Relaxed structures from a DFT study of an O vacancy holding one H in amorphous Ga-Zn oxide (Ga:Zn = 2:1)

They can include metastable forms and reference structures, such as a clean host or a free molecule. Learned potentials proposed many of the starting structures, and made any amorphous part.

A periodic cell (Ga48HO95Zn24, charge +1), relaxed in r2SCAN:
168
Lattice="12.6909 0 0 0 12.6909 0 0 0 12.6909" pbc="T T T"
Ga 10.462 11.566 0.119
Ga 10.508 2.014 0.155
O 3.865 2.142 0.207
O 3.356 6.363 0.238
O 11.65 0.461 0.258
O 5.374 9.175 0.303
O 8.211 9.837 0.276
Ga 7.747 0.644 0.534
Ga 5.535 2.808 0.511
Ga 7.529 5.458 0.592
O 7.316 7.253 0.567
Ga 8.921 8.173 0.641
Zn 1.007 10.49 0.573
Ga 2.236 2.711 0.809
O 1.252 4.29 0.846
O 2.574 9.186 0.981
O 3.768 11.939 1.028
O 8.931 1.909 1.118
Ga 4.151 10.173 1.219
O 12.342 8.921 1.282
O 11.594 5.814 1.523
O 11.405 2.688 1.659
O 1.547 1.286 1.78
Ga 0.232 7.216 1.835
O 10.085 10.79 1.751
Ga 12.398 4.185 1.87
Zn 5.928 8.029 1.905
O 7.169 12.229 1.907
Ga 3.32 5.736 1.981
Ga 8.176 10.63 2.087
O 0.515 11.516 2.214
O 6.06 3.015 2.312
O 8.016 5.366 2.349
O 9.649 8.094 2.313
Ga 2.848 0.101 2.421
Ga 12.521 0.582 2.368
O 3.371 3.91 2.373
O 1.86 6.733 2.576
Ga 11.097 9.229 2.621
O 4.748 6.719 2.767
Zn 9.728 2.002 2.901
Zn 2.91 8.362 2.947
O 7.114 9.266 2.852
O 4.291 1.083 3.03
O 4.346 9.694 3.011
O 10.76 0.427 3.063
Zn 5.894 0.019 3.244
Ga 7.321 3.987 3.239
Ga 4.476 2.867 3.412
Zn 9.05 6.684 3.529
O 0.107 4.244 3.618
O 12.015 7.587 3.594
O 2.522 11.774 3.897
Ga 0.882 10.774 3.966
O 8.648 10.971 3.983
O 8.48 2.83 4.1
O 11.563 10.306 4.086
Ga 10.315 11.714 4.149
O 0.402 1.126 4.162
O 1.609 9.07 4.223
O 10.026 5.29 4.396
Zn 11.816 5.752 4.459
Zn 5.295 6.274 4.582
Ga 7.78 9.411 4.56
Ga 0.036 2.805 4.7
O 6.54 4.798 4.717
Zn 3.998 10.748 4.662
O 8.49 7.809 5.06
Ga 0.44 7.956 5.08
O 5.472 12.254 5.09
O 4.907 2.78 5.194
Ga 9.51 3.856 5.327
O 3.31 6.003 5.276
O 10.978 2.705 5.446
Zn 1.432 0.348 5.6
O 0.546 6.207 5.683
O 0.731 11.191 5.818
O 1.307 3.27 5.931
O 10.459 12.299 5.922
Ga 6.583 3.472 5.994
Ga 1.928 5.051 6.021
O 5.442 7.505 6.102
O 6.858 9.969 6.052
Zn 4.502 1.135 6.198
O 3.699 9.466 6.226
Ga 3.604 7.492 6.32
Zn 11.774 10.36 6.428
Ga 6.497 11.743 6.535
Ga 10.947 1.25 6.593
O 2.975 12.598 6.592
O 8.372 4.129 6.719
O 12.557 8.622 6.687
O 9.762 9.719 6.729
Ga 9.138 7.99 6.785
O 6.655 2.047 7.043
Ga 5.463 9.221 6.986
Zn 2.209 10.719 7.135
O 8.056 12.436 7.081
O 0.019 1.172 7.181
O 10.445 6.748 7.21
Ga 9.535 11.375 7.502
Ga 0.96 3.052 7.829
O 2.031 4.675 7.834
H 4.561 1.446 7.886
Zn 9.023 5.448 7.942
O 5.411 11.111 7.916
Ga 8.009 1.399 8.034
O 9.845 1.578 8.046
O 3.064 7.172 8.015
Ga 11.865 7.65 8.075
O 8.004 7.219 8.153
O 11.495 11.358 8.179
Zn 3.191 0.685 8.482
O 12.014 3.524 8.545
Ga 0.085 12.648 8.596
O 5.291 8.601 8.741
O 1.93 9.557 8.668
O 1.962 2.079 8.966
O 1.724 12.042 9.027
Ga 1.998 6.057 9.055
O 0.235 6.556 9.102
Ga 3.421 8.632 9.226
Ga 6.579 7.432 9.316
O 9.113 11.046 9.303
Zn 11.064 2.163 9.514
Zn 11.748 5.101 9.541
O 11.012 8.473 9.537
O 7.39 0.794 9.657
Ga 5.06 11.239 9.738
O 7.655 3.719 9.82
O 9.803 5.517 9.758
Zn 10.897 10.405 9.786
O 5.632 6.017 10.076
Zn 9.401 7.577 10.125
O 12.059 0.636 10.155
O 4.31 0.175 10.281
Ga 1.899 10.655 10.285
Zn 5.756 1.49 10.39
Zn 2.765 2.996 10.413
O 4.741 3.139 10.374
O 3.754 10.155 10.438
Ga 8.085 11.979 10.432
Ga 6.108 4.301 10.505
O 2.25 4.933 10.632
O 2.926 7.453 10.562
O 7.571 8.222 10.658
Ga 9.116 4.108 10.788
O 6.549 10.994 10.851
O 10.164 2.642 11.171
Zn 4.109 6.045 11.248
O 11.947 4.903 11.514
O 1.121 9.404 11.473
Ga 0.451 0.678 11.626
O 11.288 10.508 11.642
O 1.464 2.195 11.813
Zn 11.989 8.657 11.794
Ga 6.78 9.423 11.849
O 1.638 11.969 11.84
Ga 1.019 5.265 11.966
Zn 3.469 0.244 12.051
O 10.231 7.563 12.12
O 8.915 12.409 12.074
Ga 2.278 8.008 12.237
O 6.421 1.463 12.328
O 6.209 4.428 12.473
O 9.123 4.944 12.455
Ga 10.769 5.841 12.554
O 0.702 7.002 12.557

A periodic cell (Ga48HO95Zn24, charge +1), relaxed in HSE06:
168
Lattice="12.6909 0 0 0 12.6909 0 0 0 12.6909" pbc="T T T"
Ga 10.514 2.008 0.144
Ga 10.458 11.571 0.107
O 11.645 0.458 0.234
O 3.874 2.145 0.23
O 3.349 6.355 0.239
O 5.384 9.189 0.303
O 8.211 9.832 0.278
Ga 7.748 0.641 0.529
Ga 5.541 2.814 0.517
Ga 7.537 5.461 0.597
O 7.326 7.251 0.575
Ga 8.922 8.176 0.648
Zn 1.045 10.509 0.578
Ga 2.234 2.694 0.799
O 1.249 4.264 0.831
O 2.586 9.188 0.977
O 3.755 11.934 1.033
O 8.943 1.892 1.104
Ga 4.158 10.176 1.219
O 12.349 8.922 1.289
O 11.612 5.808 1.517
O 11.404 2.692 1.64
O 10.085 10.793 1.737
O 1.554 1.282 1.791
Ga 0.237 7.217 1.842
Ga 12.404 4.176 1.861
Zn 5.935 8.04 1.906
O 7.18 12.236 1.91
Ga 3.329 5.742 1.982
Ga 8.181 10.635 2.083
O 0.521 11.514 2.225
O 6.06 3.021 2.316
O 9.658 8.099 2.313
Ga 2.863 0.106 2.432
Ga 12.54 0.573 2.395
O 3.38 3.925 2.388
O 8.011 5.364 2.351
O 1.864 6.733 2.569
Ga 11.098 9.238 2.616
O 4.742 6.736 2.774
Zn 9.741 2.002 2.881
Zn 2.916 8.362 2.946
O 7.126 9.275 2.852
O 4.303 1.087 3.034
O 4.354 9.699 3.003
O 10.779 0.428 3.07
Ga 7.322 3.986 3.24
Zn 5.911 0.033 3.257
Ga 4.478 2.872 3.413
Zn 9.049 6.688 3.535
O 0.091 4.228 3.611
O 12.02 7.59 3.585
O 2.529 11.77 3.896
Ga 0.894 10.77 3.969
O 8.66 10.972 3.975
O 8.493 2.836 4.082
O 11.565 10.309 4.077
Ga 10.322 11.715 4.149
O 0.414 1.138 4.169
O 1.606 9.065 4.22
O 10.025 5.293 4.405
Zn 11.818 5.751 4.434
Zn 5.285 6.269 4.591
Ga 7.789 9.421 4.557
Ga 0.028 2.807 4.709
O 6.528 4.785 4.711
Zn 4.008 10.742 4.657
O 8.48 7.818 5.058
Ga 0.435 7.956 5.072
O 5.478 12.25 5.096
O 4.903 2.782 5.195
Ga 9.507 3.856 5.319
O 3.305 6.008 5.297
O 10.973 2.703 5.452
Zn 1.406 0.344 5.629
O 0.545 6.209 5.664
O 0.732 11.18 5.815
O 1.29 3.283 5.938
O 10.453 12.3 5.919
Ga 6.581 3.473 5.994
Ga 1.917 5.058 6.023
O 6.843 9.964 6.037
O 5.442 7.493 6.118
Zn 4.502 1.135 6.199
O 3.709 9.452 6.224
Ga 3.614 7.481 6.346
Zn 11.771 10.354 6.428
Ga 6.492 11.729 6.539
Ga 10.939 1.247 6.593
O 2.967 12.604 6.598
O 8.364 4.135 6.701
O 12.537 8.61 6.673
O 9.744 9.717 6.724
Ga 9.12 7.989 6.783
O 6.669 2.044 7.027
Ga 5.466 9.211 6.987
Zn 2.228 10.72 7.126
O 8.05 12.421 7.078
O 0.006 1.161 7.183
O 10.421 6.742 7.196
Ga 9.531 11.368 7.497
Ga 0.955 3.064 7.833
O 2.016 4.688 7.832
H 4.606 1.402 7.903
Zn 9.003 5.452 7.937
O 5.418 11.097 7.922
Ga 8.002 1.38 8.025
O 9.834 1.577 8.036
O 3.059 7.172 8.032
O 7.981 7.216 8.142
Ga 11.836 7.64 8.054
O 11.486 11.353 8.173
Zn 3.185 0.679 8.484
O 12.016 3.519 8.555
Ga 0.072 12.636 8.594
O 5.287 8.591 8.738
O 1.954 9.572 8.665
O 1.982 2.099 8.944
Ga 1.975 6.065 9.05
O 1.705 12.045 9.046
O 0.216 6.556 9.078
Ga 3.424 8.633 9.234
Ga 6.574 7.429 9.318
O 9.11 11.062 9.296
Zn 11.05 2.156 9.507
Zn 11.742 5.1 9.546
O 10.971 8.466 9.49
O 7.388 0.795 9.653
Ga 5.063 11.236 9.741
O 7.652 3.729 9.843
O 9.795 5.512 9.755
Zn 10.877 10.38 9.774
O 12.065 0.644 10.145
O 5.631 6.017 10.085
Zn 9.399 7.564 10.137
O 4.318 0.167 10.292
Ga 1.905 10.651 10.285
Zn 5.753 1.491 10.395
Zn 2.766 3.012 10.398
O 4.745 3.148 10.393
O 3.758 10.156 10.438
Ga 8.081 11.981 10.425
Ga 6.108 4.309 10.519
O 2.236 4.949 10.626
O 2.92 7.465 10.571
O 7.563 8.213 10.661
Ga 9.116 4.114 10.796
O 6.556 10.983 10.839
O 10.174 2.659 11.172
Zn 4.091 6.05 11.239
O 11.955 4.925 11.516
O 1.125 9.409 11.477
Ga 0.45 0.667 11.615
O 11.269 10.507 11.631
O 1.497 2.158 11.805
Ga 6.788 9.423 11.848
O 1.634 11.965 11.842
Zn 11.992 8.686 11.864
Ga 1.024 5.278 11.976
Zn 3.462 0.251 12.057
O 10.236 7.566 12.132
O 8.905 12.402 12.068
Ga 2.275 8.013 12.241
O 6.426 1.471 12.337
O 6.22 4.43 12.482
O 9.128 4.959 12.455
Ga 10.775 5.847 12.559
O 0.708 7.007 12.57
